Relaxed structures: amorphous SiO2/HfO2 with an oxide layer of 50% Pa and 50% Ti

Each slab has the added oxide between SiO2 below and HfO2 above. Learned potentials melted, quenched and relaxed it. DFT then relaxed only its middle, for up to 12 steps.

A slab (Hf24O114Pa4Si24Ti4), relaxed in r2SCAN:
170
Lattice="10.5 0 0 0 10.5 0 0 0 30" pbc="T T F"
O 2.17 0.05 5.541
O 9.89 1.242 5.5
O 4.675 0.869 5.566
O 7.197 1.579 5.743
O 4.207 8.718 5.902
O 5.341 3.475 6.021
Si 0.76 0.581 6.193
Si 3.661 10.243 6.17
Si 5.706 1.906 6.286
O 4.379 6.017 6.28
O 2.787 3.875 6.382
Si 8.631 1.666 6.493
Si 4.265 4.461 6.735
Si 4.683 7.5 6.893
O 0.191 9.733 6.9
O 1.183 1.843 7.118
O 8.65 3.185 7.082
O 0.354 4.46 7.051
O 6.298 7.531 7.154
Si 1.56 3.396 7.33
O 8.454 5.859 7.457
O 8.646 0.603 7.736
Si 9.352 4.511 7.686
O 3.704 10.429 7.796
O 5.608 1.663 7.903
Si 7.62 7.162 8.041
O 8.622 8.437 8.038
Si 9.533 9.768 8.042
O 3.813 7.754 8.248
O 4.452 4.374 8.359
Si 4.726 0.668 8.826
O 2.054 3.38 8.875
O 9.582 4.357 9.282
O 10.412 10.157 9.322
Si 3.214 4.382 9.386
O 2.507 5.812 9.409
O 7.172 6.859 9.58
Si 3.002 7.346 9.587
O 5.642 10.092 9.625
O 1.621 8.181 9.817
O 4.054 1.512 10.064
O 8.109 10.49 10.373
O 10.355 6.349 10.495
Si 9.651 10.248 10.716
Si 9.658 4.917 10.775
O 3.826 4.012 10.855
Si 0.529 7.706 10.926
Si 6.642 10.044 10.899
O 3.753 7.315 11.028
Si 3.665 2.422 11.342
O 9.874 8.76 11.337
O 8.226 5.191 11.454
Ti 7.154 6.696 11.464
O 2.097 2.296 11.643
O 6.758 8.586 11.588
O 10.334 0.831 11.653
O 0.034 3.981 11.756
O 6.386 0.407 12.236
O 5.618 6.037 12.246
O 1.309 7.441 12.323
Si 1.212 3.271 12.603
O 4.451 2.238 12.728
Pa 3.667 6.131 12.823
O 2.206 4.497 13.127
O 8.099 7.27 13.141
Si 0.021 0.684 13.261
O 1.019 9.901 13.573
O 0.575 2.176 13.674
Si 1.214 8.288 13.74
O 9.049 0.239 13.783
Pa 7.181 9.719 13.885
O 2.743 7.89 14.145
Si 4.822 2.59 14.268
O 5.342 4.142 14.254
O 5.416 9.033 14.354
O 6.062 1.607 14.723
O 0.152 7.489 14.666
Ti 8.582 6.752 14.778
O 4.537 6.404 14.893
O 7.12 5.766 15.317
O 3.656 2.565 15.355
Si 5.6 5.262 15.439
O 8.16 8.319 15.552
O 9.683 5.434 15.814
Hf 4.047 8.395 15.801
O 3.211 10.173 15.976
O 7.606 0.196 16.112
Si 6.892 1.659 16.158
O 7.953 2.858 16.163
O 0.134 9.633 16.384
O 1.991 4.91 16.547
O 1.34 1.799 16.582
Ti 1.663 0.051 16.79
Pa 0.763 6.629 16.82
O 5.19 4.786 16.92
Hf 2.749 3.2 17.022
O 2.406 7.775 16.959
O 5.439 8.22 17.147
Hf 8.849 9.476 17.224
Hf 9.005 4.124 17.27
O 5.906 1.706 17.401
O 9.502 7.689 17.932
O 7.67 5.097 18.279
O 10.308 5.426 18.374
O 1.831 0.156 18.648
O 9.656 0.109 18.74
O 4.038 3.243 18.741
O 9.397 2.779 18.751
O 1.539 2.98 18.811
O 4.205 6.644 18.923
Hf 5.531 5.045 18.957
O 7.468 9.124 18.98
Hf 5.512 8.342 19.087
O 4.577 10.21 19.108
Ti 0.536 1.516 19.316
Hf 5.45 1.613 19.325
Pa 8.806 6.585 19.711
O 6.443 3.427 19.831
O 6.638 6.692 19.81
O 1.912 8.379 20.244
O 7.132 1.097 20.293
Hf 8.29 2.987 20.431
Hf 2.926 10.1 20.39
Hf 8.555 10.162 20.382
Hf 2.783 3.352 20.465
O 1.804 5.084 20.493
Hf 2.941 6.695 20.504
O 1.665 1.401 20.759
O 9.185 4.81 20.835
O 4.364 4.862 20.841
O 9.631 1.418 20.904
O 4.196 1.533 20.905
O 4.396 8.417 20.918
O 9.426 8.356 20.851
O 3.118 3.143 22.549
O 8.369 3.137 22.545
O 8.363 6.647 22.546
O 8.36 10.147 22.544
O 3.111 6.652 22.553
O 3.109 10.15 22.55
O 0.397 3.144 22.737
O 5.646 3.145 22.737
O 0.389 6.646 22.744
O 5.638 6.647 22.747
O 0.387 10.147 22.744
O 5.637 10.146 22.745
Hf 4.525 1.397 23.032
Hf 9.775 1.396 23.029
Hf 4.529 4.894 23.034
Hf 9.78 4.892 23.028
Hf 4.522 8.398 23.038
Hf 9.774 8.397 23.03
Hf 1.862 3.144 24.131
Hf 7.114 3.141 24.128
Hf 1.86 6.647 24.135
Hf 7.113 6.644 24.131
Hf 1.858 10.148 24.134
Hf 7.11 10.145 24.13
O 3.153 1.397 24.507
O 8.403 1.391 24.503
O 3.157 4.895 24.502
O 8.408 4.891 24.496
O 3.152 8.402 24.51
O 8.404 8.396 24.501
O 0.711 1.4 24.559
O 5.963 1.398 24.558
O 0.717 4.894 24.558
O 5.969 4.893 24.558
O 0.711 8.397 24.557
O 5.964 8.396 24.561

A slab (Hf24O114Pa4Si24Ti4), relaxed in r2SCAN:
170
Lattice="10.5 0 0 0 10.5 0 0 0 29" pbc="T T F"
O 2.688 8.373 5.049
O 8.114 7.74 5.146
O 5.634 8.903 5.089
O 8.917 5.226 5.381
O 0.233 7.231 5.371
O 9.83 2.774 5.594
O 2.514 5.866 5.719
O 7.098 3.295 5.798
Si 9.237 6.753 5.809
Si 4.132 8.754 5.751
O 1.936 1.716 5.87
Si 1.753 7.309 5.896
Si 7.04 8.724 5.893
O 4.945 4.82 6.04
O 4.581 2.198 6.059
Si 8.638 3.799 6.095
O 7.721 10.191 6.112
Si 0.407 1.832 6.421
O 3.812 10.216 6.359
O 10.269 0.332 6.465
Si 5.612 3.394 6.463
Si 3.354 1.25 6.57
Si 3.883 5.871 6.614
O 4.424 7.41 6.639
Si 8.854 0.055 7.225
O 9.16 6.843 7.432
O 6.888 8.104 7.415
O 1.863 7.658 7.516
O 8.757 3.938 7.721
O 0.353 2.418 7.959
O 3.043 1.366 8.139
O 8.46 1.379 8.075
O 5.71 3.415 8.067
O 3.432 5.638 8.169
Si 8.254 7.881 8.287
O 9.001 9.326 8.269
Si 9.342 2.672 8.553
Si 2.546 6.866 8.794
Si 3.459 0.888 9.636
Si 5.368 3.259 9.592
O 1.305 6.439 9.717
O 3.519 7.833 9.673
O 4.534 10.188 9.673
O 8.14 7.373 9.775
O 4.312 2.245 10.139
O 9.079 2.893 10.085
O 6.192 4.132 10.549
O 2.242 0.526 10.594
Si 4.472 8.803 10.565
O 5.917 8.128 10.695
O 0.673 8.863 10.69
Si 0.877 7.267 11.08
O 10.335 0.961 11.206
Si 7.363 7.591 11.171
Si 0.962 10.319 11.372
Si 9.365 2.228 11.557
O 10.058 6.568 11.691
O 7.241 6.097 11.82
O 2.17 7.097 12.038
Si 6.194 4.861 12.08
O 4.035 9.233 12.071
O 8.075 1.683 12.32
O 9.911 3.561 12.332
O 4.693 5.311 12.299
O 8.07 8.505 12.281
O 1.13 9.982 12.949
O 6.974 3.965 13.118
O 2.124 3.9 13.248
Pa 9.352 5.346 13.342
Pa 2.962 5.864 13.564
Si 4.58 9.194 13.624
O 6.098 9.792 13.721
O 0.708 6.112 13.982
O 0.537 1.766 14.149
O 4.627 7.659 14.149
Hf 7.697 2.229 14.249
Pa 7.857 8.875 14.398
O 8.797 0.261 14.469
Si 1.642 2.932 14.465
O 7.774 6.755 14.474
Ti 0.328 10.48 14.508
O 3.717 10.119 14.621
O 8.75 3.855 14.768
O 10.015 8.565 14.964
O 5.937 2.161 15.083
O 2.989 2.289 15.065
O 4.017 5.237 15.34
O 2.418 7.281 15.27
O 0.914 3.894 15.556
Ti 0.582 7.092 15.698
O 9.656 5.815 15.786
O 1.492 10.319 15.882
Si 3.113 10.253 16.128
O 8.562 2.108 16.293
Hf 4.266 7.136 16.284
Pa 4.518 3.049 16.354
Ti 9.819 3.77 16.465
Hf 7.698 6.175 16.525
O 6.33 7.835 16.454
O 6.265 4.735 16.826
O 3.554 8.926 17.007
O 3.747 0.81 17.203
O 6.801 0.08 17.447
O 1.062 6.811 17.407
O 8.736 7.562 17.624
Ti 8.162 1.171 17.797
O 10.484 2.828 17.834
O 3.183 3.615 17.755
O 8.705 4.782 17.781
O 3.829 6.482 18.14
Hf 7.195 8.768 18.334
O 5.497 2.704 18.413
O 9.094 10.211 18.416
Hf 6.856 4.214 18.757
O 6.787 6.513 18.768
O 1.699 10.012 18.862
Hf 3.597 10.077 19.064
O 8.035 2.428 19.193
Hf 1.763 6.593 19.241
O 5.389 8.783 19.259
Hf 9.135 6.615 19.517
Hf 3.914 3.292 19.597
O 0.241 5.238 19.611
Hf 9.919 3.303 19.676
Hf 4.905 6.792 19.776
O 0.254 7.893 19.794
Hf 0.02 10.048 19.818
O 3.337 1.377 20.044
O 5.384 4.763 19.99
O 3.054 8.095 20.081
O 8.115 8.349 20.143
O 0.109 1.492 20.161
O 8.263 4.81 20.219
O 2.825 4.993 20.156
O 4.159 3.124 21.77
O 9.41 3.116 21.772
O 4.165 6.616 21.77
O 9.414 6.619 21.769
O 4.164 10.114 21.772
O 9.413 10.116 21.771
O 1.634 3.117 21.967
O 6.884 3.118 21.966
O 1.64 6.619 21.961
O 6.889 6.619 21.969
O 1.637 10.118 21.967
O 6.887 10.117 21.963
Hf 2.75 1.368 22.256
Hf 8.001 1.368 22.256
Hf 2.753 4.869 22.254
Hf 8.001 4.868 22.255
Hf 2.756 8.369 22.255
Hf 8.006 8.368 22.256
Hf 0.164 3.116 23.355
Hf 5.413 3.118 23.353
Hf 0.171 6.617 23.351
Hf 5.418 6.617 23.355
Hf 0.168 10.115 23.355
Hf 5.421 10.116 23.354
O 4.124 1.373 23.724
O 9.373 1.368 23.728
O 4.121 4.871 23.73
O 9.374 4.871 23.726
O 4.129 8.367 23.73
O 9.38 8.369 23.729
O 1.314 1.367 23.783
O 6.564 1.366 23.779
O 1.314 4.868 23.777
O 6.563 4.866 23.78
O 1.321 8.366 23.778
O 6.57 8.369 23.781

A slab (Hf24O114Pa4Si24Ti4), relaxed in r2SCAN:
170
Lattice="10.5 0 0 0 10.5 0 0 0 30" pbc="T T F"
O 8.064 9.692 5.436
O 6.904 7.275 5.678
O 8.141 2.042 5.878
O 1.685 6.778 5.948
O 1.143 9.414 5.941
O 9.667 7.594 5.952
O 4.306 6.373 6.074
Si 8.178 8.204 6.142
O 1.596 1.596 6.255
O 2.412 4.269 6.316
Si 8.206 0.493 6.431
Si 0.683 7.931 6.476
O 10.346 3.455 6.63
Si 2.838 5.842 6.601
Si 5.647 7.048 6.73
Si 0.858 0.258 6.823
O 9.749 0.4 6.946
Si 1.409 3.101 6.888
Si 8.802 3.103 6.954
O 8.108 4.556 7.129
O 6.993 0.261 7.526
O 5.395 8.51 7.459
O 7.948 8.412 7.762
O 6.148 6.028 7.878
O 0.767 7.976 8.106
O 2.857 6.079 8.195
Si 6.639 9.309 8.195
O 1.36 10.481 8.346
O 8.52 2.298 8.351
Si 7.375 5.182 8.447
O 1.627 2.932 8.475
Si 0.899 9.18 9.197
O 6.852 3.969 9.38
Si 3.521 5.675 9.634
O 3.584 4.065 9.732
O 7.709 6.215 9.716
O 6.1 9.535 9.673
Si 8.157 2.888 9.811
Si 2.404 2.97 9.923
O 9.961 9.73 9.898
O 4.962 6.305 9.992
O 1.931 8.787 10.329
O 9.266 3.935 10.419
O 8.247 1.489 10.627
O 3.187 1.7 10.594
Si 6.403 6.182 10.713
O 2.502 6.16 10.771
Si 9.032 0.043 11.003
O 1.275 3.388 11.013
Ti 5.978 9.413 11.448
O 4.271 8.597 11.533
Si 10.412 4.073 11.575
O 7.8 9.654 11.568
Si 2.718 8.907 11.724
O 6.607 7.423 11.833
O 6.284 5.097 11.942
O 0.358 5.588 12.041
Si 3.607 1.123 12.078
O 5.143 0.499 12.208
Si 1.884 6.134 12.246
O 9.937 0.315 12.306
O 2.558 10.394 12.352
O 2.04 7.743 12.738
O 9.812 3.345 12.873
Si 6.373 6.266 13.111
O 3.539 2.252 13.257
O 2.739 5.362 13.379
O 5.051 6.824 13.799
Ti 9.204 0.083 13.985
O 7.642 5.953 14.017
O 7.399 0.235 14.111
Si 10.261 3.072 14.412
Ti 3.246 3.723 14.353
O 4.249 9.406 14.478
O 1.295 3.576 14.597
O 9.901 9.094 14.744
O 9.896 1.551 14.757
Hf 5.574 0.285 14.858
O 4.908 4.359 14.866
Pa 3.403 7.605 14.949
O 9.542 4.032 15.508
Hf 8.56 5.869 15.746
O 0.029 6.543 15.761
O 7.827 7.707 16.105
O 1.845 8.573 16.082
O 4.73 1.423 16.184
O 2.932 5.978 16.223
O 3.09 3.519 16.271
Ti 0.054 8.417 16.309
O 5.146 7.336 16.379
O 6.257 9.774 16.511
O 1.308 1.611 16.579
O 7.497 2.189 16.822
Pa 1.156 4.71 16.838
Pa 4.965 4.924 16.932
O 7.198 4.927 16.934
Si 6.472 8.167 16.855
O 9.838 10.148 17.254
Si 0.254 0.959 17.637
Hf 6.16 1.242 17.848
Hf 3.037 1.784 17.752
O 9.834 5.002 17.84
O 9.867 7.73 18.043
O 4.759 3.036 18.184
Hf 8.313 3.449 18.167
O 9.849 2.135 18.326
O 1.758 3.477 18.411
O 6.749 7.841 18.415
O 4.352 0.283 18.49
O 1.523 0.416 18.611
O 4.94 5.826 18.737
O 1.589 6.189 18.735
Hf 8.598 9.139 18.931
O 6.884 10.321 19.152
O 6.861 2.663 19.308
O 8.2 5.152 19.618
Hf 9.949 6.29 19.597
O 3.214 2.124 19.931
O 9.888 9.972 20.001
Hf 6.725 6.473 20.169
O 3.15 8.889 20.168
Hf 5.06 9.914 20.17
Hf 5.04 3.089 20.284
O 8.508 7.596 20.28
Pa 2.724 6.647 20.435
Hf 1.29 9.972 20.409
Hf 1.585 3.134 20.465
O 3.143 4.648 20.653
O 0.455 4.877 20.823
O 0.819 7.869 20.761
O 5.597 8.076 20.897
O 5.376 1.206 20.982
O 0.772 1.369 20.995
O 5.772 4.835 20.976
O 1.806 2.998 22.568
O 7.062 2.994 22.576
O 1.81 6.493 22.568
O 7.061 6.488 22.573
O 1.806 9.991 22.567
O 7.056 9.997 22.575
O 4.531 2.994 22.762
O 9.782 2.998 22.772
O 4.534 6.494 22.77
O 9.783 6.497 22.765
O 4.53 9.996 22.77
O 9.776 9.994 22.76
Hf 0.392 1.244 23.048
Hf 0.396 8.247 23.05
Hf 5.646 1.246 23.059
Hf 0.397 4.748 23.053
Hf 5.648 4.743 23.056
Hf 5.644 8.245 23.056
Hf 3.058 2.993 24.152
Hf 8.31 2.995 24.163
Hf 3.058 6.493 24.156
Hf 8.312 6.494 24.158
Hf 3.055 9.993 24.155
Hf 8.31 9.993 24.157
O 1.759 1.244 24.521
O 7.012 1.248 24.535
O 1.761 4.749 24.531
O 7.013 4.744 24.534
O 1.763 8.246 24.525
O 7.015 8.243 24.526
O 4.201 1.248 24.58
O 9.454 1.239 24.576
O 4.203 4.739 24.575
O 9.456 4.749 24.581
O 4.204 8.243 24.581
O 9.457 8.246 24.578

A slab (Hf24O114Pa4Si24Ti4), relaxed in r2SCAN:
170
Lattice="10.5 0 0 0 10.5 0 0 0 29" pbc="T T F"
O 3.106 8.949 5.033
O 0.48 10.253 5.062
O 5.95 8.423 5.184
O 4.925 0.256 5.514
O 8.492 9.428 5.621
Si 4.584 9.181 5.711
O 8.967 1.576 5.763
Si 1.683 9.349 5.756
Si 9.61 0.079 5.941
O 7.892 6.78 5.859
Si 7.364 8.308 6.029
O 0.907 7.991 6.15
O 6.48 2.259 6.277
O 8.209 4.13 6.453
O 10.202 5.732 6.572
Si 5.309 1.259 6.718
Si 8.014 2.541 6.685
Si 8.597 5.654 6.803
O 3.987 2.076 7.086
O 2.145 10.183 7.068
Si 0.682 6.831 7.228
O 4.511 8.769 7.305
O 10.131 0.107 7.498
O 2.105 6.207 7.6
O 7.072 8.589 7.612
O 5.833 0.377 7.981
O 1.533 2.036 8.046
Si 1.116 0.447 8.061
O 8.243 2.182 8.257
Si 3.064 2.583 8.284
Si 5.747 9.278 8.251
O 3.358 4.165 8.352
O 8.265 6.064 8.353
O 0.012 7.313 8.633
Si 2.675 5.5 8.919
Si 9.464 6.25 9.409
O 10.123 4.745 9.586
O 3.738 6.601 9.608
O 1.267 0.232 9.675
Si 8.25 1.542 9.709
O 3.375 1.874 9.719
O 5.703 9.096 9.866
O 8.709 0.012 10.037
O 6.765 1.857 10.262
O 1.916 5.368 10.385
Si 2.022 1.427 10.541
O 9.308 2.389 10.541
Si 10.301 3.631 10.745
O 1.205 2.829 10.79
O 8.804 6.632 10.813
Si 3.023 6.416 11.082
Si 6.02 9.334 11.448
O 10.286 8.746 11.503
Si 9.053 9.811 11.496
Si 6.326 1.85 11.804
O 2.209 7.647 11.753
O 7.592 9.124 11.832
O 5.606 0.355 11.984
O 2.449 0.862 11.97
O 4.039 5.689 12.098
O 5.082 2.843 12.156
O 9.657 4.123 12.197
O 6.84 4.984 12.245
O 5.076 8.322 12.308
Ti 8.465 5.667 12.352
Si 0.773 7.908 12.485
O 9.536 0.375 12.606
O 7.502 2.203 12.794
O 0.091 6.488 12.914
Ti 5.103 4.615 13.064
Hf 9.416 2.161 13.373
Pa 3.682 1.581 13.547
O 0.886 2.652 13.821
Si 4.506 8.468 13.847
O 8.239 6.499 13.98
O 0.932 8.523 14
O 3.609 9.814 13.97
O 3.724 3.774 14.08
O 3.742 7.234 14.512
O 5.761 5.499 14.643
O 5.917 8.695 14.728
O 5.302 1.332 14.758
Pa 10.348 6.618 15.116
O 8.934 1.963 15.244
O 2.533 1.227 15.326
O 1.922 5.582 15.349
Ti 6.773 7.014 15.266
O 10.052 4.716 15.485
Pa 1.479 3.48 15.688
Pa 1.745 9.801 15.798
O 10.212 10.29 15.812
Hf 3.991 5.735 15.905
Hf 5.548 10.433 16.149
O 7.517 10.393 16.194
Si 8.929 0.716 16.29
O 8.193 7.344 16.379
O 3.623 3.577 16.64
O 0.828 7.908 16.642
O 3.725 9.235 16.572
O 5.626 6.979 16.759
O 0.828 2.05 17.027
O 5.098 1.335 17.635
O 3.329 6.267 17.727
O 9.112 1.144 17.835
Si 4.274 2.754 17.918
O 1.325 4.333 17.889
O 5.729 9.437 18.041
O 1.71 9.939 18.062
Hf 7.22 8.021 18.218
O 9.1 3.814 18.261
O 5.371 3.826 18.402
Hf 3.851 8.19 18.415
O 8.993 9.012 18.442
Ti 0.116 2.965 18.512
Hf 0.404 8.301 18.659
O 3.159 2.086 18.993
O 7.521 6.273 18.968
O 10.399 6.486 19.181
O 5.317 7.301 19.366
O 2.196 7.559 19.439
Hf 1.945 5.496 19.461
Hf 8.939 0.294 19.645
Hf 5.741 0.282 19.658
Hf 2.011 0.563 19.727
Hf 8.96 5.119 19.721
Hf 5.609 5.295 19.69
O 7.279 1.402 19.785
O 0.238 1.568 19.805
O 3.763 9.804 19.992
O 7.194 9.39 20.131
O 0.352 4.193 20.201
O 3.668 4.714 20.183
O 0.306 9.591 20.224
O 7.213 4.249 20.329
O 1.995 0.26 21.834
O 5.496 0.26 21.837
O 8.996 0.261 21.837
O 1.997 5.512 21.843
O 5.496 5.508 21.84
O 9 5.512 21.84
O 2 2.985 22.032
O 5.498 2.981 22.034
O 8.999 2.985 22.037
O 1.999 8.233 22.035
O 5.499 8.231 22.032
O 8.998 8.233 22.034
Hf 0.249 4.1 22.325
Hf 3.749 4.099 22.322
Hf 7.249 4.097 22.322
Hf 0.247 9.348 22.318
Hf 3.75 9.346 22.317
Hf 7.25 9.348 22.32
Hf 1.999 1.51 23.419
Hf 5.498 1.509 23.423
Hf 8.998 1.51 23.423
Hf 1.998 6.762 23.427
Hf 5.498 6.761 23.424
Hf 8.998 6.761 23.424
O 0.248 0.215 23.79
O 3.748 0.214 23.788
O 7.249 0.214 23.794
O 0.251 2.655 23.847
O 3.748 2.656 23.847
O 7.247 2.655 23.849
O 0.247 5.466 23.798
O 3.75 5.465 23.796
O 7.249 5.465 23.793
O 0.248 7.909 23.847
O 3.749 7.907 23.848
O 7.247 7.906 23.848

A slab (Hf24O114Pa4Si24Ti4), relaxed in r2SCAN:
170
Lattice="10.5 0 0 0 10.5 0 0 0 29" pbc="T T F"
O 5.563 3.87 5.109
O 8.309 4.967 5.123
O 2.836 3.386 5.343
O 0.028 6.51 5.383
O 0.514 9.245 5.498
O 0.252 3.848 5.606
O 1.137 1.319 5.801
Si 7.028 4.199 5.811
Si 9.777 5.136 5.845
O 6.629 0.207 6.003
O 9.182 0.542 6.022
O 7.637 2.713 6.019
Si 4.324 3.213 5.985
O 4.456 1.588 6.114
Si 1.472 2.885 6.08
Si 0.607 7.782 6.213
O 4.326 9.26 6.162
Si 0.201 0.11 6.334
Si 7.81 1.194 6.519
O 2.194 7.564 6.531
Si 5.103 0.162 6.555
O 6.644 5.121 7.106
Si 3.623 8.075 7.102
O 4.559 6.758 7.315
O 4.365 4.037 7.408
O 9.522 5.233 7.432
O 10.154 7.907 7.536
O 1.792 2.909 7.671
Si 5.218 5.362 7.874
O 0.399 10.289 7.955
O 7.838 1.337 8.121
O 5.194 0.178 8.163
O 3.38 8.829 8.527
Si 10.381 8.952 8.768
Si 9.465 5.046 9.009
Si 1.835 3.466 9.181
O 8.899 9.516 9.26
Si 4.595 9.593 9.298
Si 8.319 0.525 9.434
O 0.209 3.884 9.427
O 5.572 5.644 9.416
O 2.602 4.855 9.506
O 8.418 3.975 9.654
O 5.534 8.341 9.821
O 9.658 6.347 9.886
O 9.534 1.477 9.99
O 0.728 8.389 9.981
O 2.114 2.39 10.339
O 7.035 0.662 10.39
Si 9.534 3.004 10.387
Si 5.382 6.858 10.512
O 3.971 10.324 10.585
Si 0.091 7.223 10.958
Si 2.689 5.504 11.051
O 3.885 6.581 11.097
O 1.319 6.269 11.356
O 6.471 6.745 11.694
Si 2.567 2.61 11.94
O 10.008 3.231 11.869
Si 7.148 0.79 12.023
O 2.796 4.227 12.048
Si 4.255 0.283 12.108
O 4.072 1.926 12.1
O 9.752 7.843 12.132
O 8.176 4.831 12.331
O 8.541 0.115 12.362
O 5.815 10.429 12.494
O 6.891 2.265 12.594
Si 6.858 5.628 12.83
O 5.573 4.637 12.943
O 1.662 1.896 13.024
Si 9.403 4.116 13.121
O 3.556 10.11 13.373
O 10.483 5.214 13.563
Hf 9.357 9.256 13.565
O 0.869 9.578 13.719
O 7.383 8.807 14.113
Pa 5.582 3.011 14.268
O 7.239 6.007 14.334
O 9.073 3.146 14.359
O 2.239 6.744 14.707
O 9.557 0.437 14.887
Pa 1.589 0.547 14.872
Ti 0.464 6.372 14.881
Pa 5.368 9.644 14.901
O 6.673 1.085 14.995
O 9.587 7.685 15.039
O 3.948 1.9 15.061
O 5.057 7.491 15.227
Ti 8.43 1.741 15.383
O 4.055 4.513 15.487
Hf 7.617 7.425 15.646
Ti 3.667 6.347 15.779
O 1.244 2.456 15.931
O 6.926 3.511 15.864
O 3.663 9.787 16.054
O 0.31 5.39 16.312
O 6.702 9.113 16.433
O 1.036 9.949 16.62
Hf 3.308 3.02 16.709
O 9.046 2.084 17.063
Hf 10.452 3.643 17.26
O 2.909 6.474 17.379
O 5.934 5.576 17.601
O 8.15 7.391 17.562
O 5.066 2.996 17.742
Ti 6.84 4.02 17.674
O 2.852 1.295 17.805
O 8.707 4.683 17.846
O 5.52 0.228 17.991
O 1.94 3.857 18.011
Hf 3.688 9.758 18.138
O 8.873 10.124 18.153
Hf 0.29 9.375 18.322
Hf 7.01 9.171 18.457
O 5.035 8.259 18.559
O 10.451 7.516 18.774
O 2.191 8.599 18.924
O 7.235 2.603 19.052
O 10.395 2.71 19.129
Hf 8.819 6.302 19.232
Hf 1.888 6.552 19.231
Hf 8.838 1.339 19.273
Hf 5.42 1.654 19.392
Hf 5.53 6.493 19.415
Pa 1.99 2.253 19.594
O 0.283 0.247 19.816
O 7.259 7.734 19.81
O 3.732 0.243 19.927
O 7.149 0.196 19.927
O 7.119 5.216 19.896
O 0.271 5.368 19.852
O 3.674 5.749 19.886
O 3.81 2.871 20.012
O 1.945 1.327 21.528
O 5.45 1.325 21.527
O 8.949 1.329 21.528
O 1.954 6.577 21.541
O 5.453 6.577 21.541
O 8.956 6.582 21.547
O 5.452 4.05 21.73
O 1.949 4.051 21.733
O 8.952 4.054 21.736
O 1.954 9.298 21.725
O 5.452 9.296 21.726
O 8.953 9.3 21.733
Hf 0.202 5.168 22.029
Hf 3.702 5.166 22.021
Hf 7.202 5.168 22.026
Hf 0.204 10.416 22.009
Hf 3.703 10.414 22.008
Hf 7.201 10.413 22.012
Hf 1.949 2.576 23.116
Hf 5.45 2.576 23.114
Hf 8.949 2.576 23.117
Hf 1.955 7.831 23.123
Hf 5.453 7.829 23.124
Hf 8.955 7.833 23.13
O 0.197 1.281 23.485
O 3.7 1.283 23.479
O 7.199 1.281 23.484
O 3.7 3.723 23.545
O 7.199 3.723 23.549
O 0.21 6.535 23.505
O 3.705 6.534 23.496
O 7.203 6.534 23.502
O 0.207 8.979 23.543
O 3.704 8.979 23.544
O 7.201 8.977 23.545
O 0.2 3.722 23.55
